Relaxed crystal structures

WO2(TeO3) (P-1), relaxed in r2SCAN+D4:
{"group": "P-1", "cell": {"a": 8.462, "b": 5.166, "c": 5.457, "alpha": 90.69, "beta": 100.73, "gamma": 55.79}, "sites": [["W", "2i", 0.3014, 0.1049, 0.3187], ["Te", "2i", 0.2596, 0.6045, 0.7944], ["O", "2i", 0.102, 0.077, 0.2726], ["O", "2i", 0.2245, 0.3609, 1.0024], ["O", "2i", 0.1908, 0.4858, 0.4831], ["O", "2i", 0.5573, 0.1269, 0.3784], ["O", "2i", 0.4645, 0.7304, 0.1572]]}

Te2O5 (P-1), relaxed in r2SCAN+D4:
{"group": "P-1", "cell": {"a": 8.181, "b": 5.341, "c": 5.408, "alpha": 90.76, "beta": 100.76, "gamma": 54.65}, "sites": [["Te", "2i", 0.3119, 0.1134, 0.2992], ["Te", "2i", 0.2309, 0.6119, 0.7755], ["O", "2i", 0.0934, 0.084, 0.2742], ["O", "2i", 0.2058, 0.3437, 0.9711], ["O", "2i", 0.1715, 0.4988, 0.4528], ["O", "2i", 0.5549, 0.1142, 0.3602], ["O", "2i", 0.4632, 0.7256, 0.1655]]}

TeO3 (R-3c), relaxed in r2SCAN+D4:
{"group": "R-3c", "cell": {"a": 4.916, "c": 13.067}, "sites": [["Te", "6b", 0, 0, 0], ["O", "18e", 0.6385, 0, 0.25]]}

WO2(TeO3) (C2), relaxed in r2SCAN+D4:
{"group": "C2", "cell": {"a": 13.977, "b": 4.922, "c": 5.578, "beta": 97.87}, "sites": [["W", "4c", 0.1488, 0.378, 0.867], ["Te", "4c", 0.1396, 0.8634, 0.3556], ["O", "4c", 0.0504, 0.1763, 0.7783], ["O", "4c", 0.104, 0.5852, 0.1138], ["O", "4c", 0.1114, 0.6554, 0.6198], ["O", "4c", 0.2292, 0.2426, 0.6143], ["O", "4c", 0.2198, 0.1333, 0.0705]]}
